Relaxed surfaces of Ni4Cu7Li (P4mm)

Miller indices refer to the conventional cell with roughly a = 3.5 Å, c = 10.6 Å. A slab's termination, or an adsorbate's site, needn't be the most stable one. Unless it was free, the lattice is the bulk crystal's, which may come from another functional.

A (001) slab with CO added as an adsorbate (1 C, 14 Cu, 2 Li, 8 Ni and 1 O atoms, net moment 3.7 μB), relaxed in RPBE with the first 16 atoms held:
26
Lattice="3.6282 3.6282 0 -3.6282 3.6282 0 0 0 23.1939" pbc="T T F"
Cu 0 1.814 5.846
Cu -1.814 3.628 5.846
Cu 1.814 3.628 5.846
Cu 0 5.442 5.846
Cu 0 0 7.657
Cu -1.814 1.814 7.658
Cu 1.814 1.814 7.658
Cu 0 3.628 7.657
Ni 0 1.814 9.489
Ni -1.814 3.628 9.489
Ni 1.814 3.628 9.489
Ni 0 5.442 9.489
Ni 0 0 11.174
Ni -1.814 1.814 11.186
Ni 1.814 1.814 11.186
Ni 0 3.628 11.174
Cu 0.018 1.813 12.998
Cu -1.814 3.646 12.996
Cu 1.814 3.609 13
Cu -0.018 5.442 12.998
Cu -1.814 1.816 14.648
Cu -1.814 5.44 14.793
Li 0 0 15.141
Li 0 3.628 15.141
C 1.814 1.826 16.624
O 1.814 1.836 17.793

A (001) slab (14 Cu, 2 Li and 8 Ni atoms, net moment 4.1 μB), relaxed in RPBE with the first 16 atoms held:
24
Lattice="3.6282 3.6282 0 -3.6282 3.6282 0 0 0 23.1939" pbc="T T F"
Cu 0 1.814 5.846
Cu -1.814 3.628 5.846
Cu 1.814 3.628 5.846
Cu 0 5.442 5.846
Cu 0 0 7.657
Cu -1.814 1.814 7.658
Cu 1.814 1.814 7.658
Cu 0 3.628 7.657
Ni 0 1.814 9.489
Ni -1.814 3.628 9.489
Ni 1.814 3.628 9.489
Ni 0 5.442 9.489
Ni 0 0 11.174
Ni -1.814 1.814 11.186
Ni 1.814 1.814 11.186
Ni 0 3.628 11.174
Cu 0 1.814 13.008
Cu -1.814 3.628 13.009
Cu 1.814 3.628 13.007
Cu 0 5.442 13.008
Cu 1.815 1.816 14.717
Cu 1.813 5.441 14.717
Li -3.626 3.629 15.196
Li -0.002 3.627 15.2
